Relaxed structures: Al0.4375Ga0.5625N/Al0.75Ga0.25N on AlN(0001)

Each layer is strained to the substrate's lattice, and an alloy is one quasirandom cell.

A superlattice of the two layers (Al29Ga19N48), relaxed in r2SCAN:
96
Lattice="6.204 0 0 -3.102 5.3728 0 0 0 30.5394" pbc="T T T"
N 0.031 1.804 0.625
N 3.066 1.812 0.607
N -1.558 4.48 0.642
N 1.554 4.442 0.683
Al 1.554 0.897 1.249
Al -0.009 3.579 1.244
Ga 4.645 0.905 1.273
Al 3.107 3.574 1.26
N 1.59 0.914 3.147
N -0.003 3.582 3.129
N 4.616 0.915 3.22
N 3.104 3.537 3.151
Ga 0.009 1.793 3.816
Al 3.093 1.796 3.826
Ga -1.553 4.477 3.813
Ga 1.552 4.465 3.825
N 3.095 1.831 5.729
N 0.005 1.794 5.756
N -1.584 4.459 5.767
N 1.581 4.454 5.784
Ga 1.555 0.894 6.42
Ga 4.647 0.9 6.405
Ga -0.006 3.583 6.431
Al 3.105 3.577 6.402
N 3.142 3.602 8.296
N 1.52 0.874 8.379
N 4.688 0.917 8.361
N -0.034 3.564 8.389
Al 0.006 1.792 8.993
Ga 3.102 1.8 8.989
Al -1.556 4.475 8.992
Ga 1.562 4.472 8.989
N 0.036 1.808 10.887
N 3.071 1.815 10.932
N 1.559 4.439 10.942
N -1.555 4.477 10.902
Al 1.551 0.893 11.521
Ga 4.657 0.901 11.546
Al -0.004 3.579 11.515
Al 3.111 3.582 11.543
N 1.588 0.915 13.417
N 3.107 3.54 13.433
N -0.001 3.58 13.406
N 4.621 0.917 13.491
Ga 0.012 1.789 14.1
Al 3.094 1.793 14.099
Ga -1.551 4.481 14.091
Ga 1.555 4.47 14.099
N 3.097 1.79 16.012
N -1.585 4.5 16.041
N 0.006 1.751 16.051
N 1.585 4.493 16.054
Al 4.646 0.901 16.642
Al 3.106 3.573 16.644
Al 1.558 0.897 16.658
Ga -0.003 3.582 16.664
N 4.651 0.933 18.538
N 3.138 3.561 18.533
N 1.553 0.892 18.563
N -0.034 3.565 18.602
Al 0 1.784 19.171
Al 3.102 1.793 19.163
Al -1.558 4.478 19.184
Ga 1.559 4.478 19.19
N 3.101 1.832 21.05
N -0.001 1.827 21.058
N -1.555 4.439 21.082
N 1.553 4.44 21.14
Ga 1.552 0.897 21.718
Ga 4.65 0.904 21.73
Al -0.008 3.579 21.718
Al 3.107 3.578 21.723
N -0.003 3.579 23.621
N 3.103 3.576 23.618
N 1.552 0.898 23.668
N 4.649 0.9 23.678
Al 0 1.794 24.246
Al -1.554 4.474 24.233
Al 1.552 4.471 24.232
Al 3.099 1.797 24.255
N 0.002 1.753 26.128
N 3.098 1.792 26.148
N -1.586 4.497 26.117
N 1.584 4.494 26.125
Al 4.652 0.898 26.744
Al 3.105 3.581 26.746
Al 1.55 0.894 26.752
Ga -0.005 3.582 26.76
N 4.653 0.935 28.638
N 3.139 3.565 28.633
N 1.549 0.892 28.652
N -0.037 3.564 28.699
Al 0.002 1.782 29.273
Al 3.098 1.792 29.256
Al -1.56 4.483 29.282
Ga 1.559 4.48 29.283
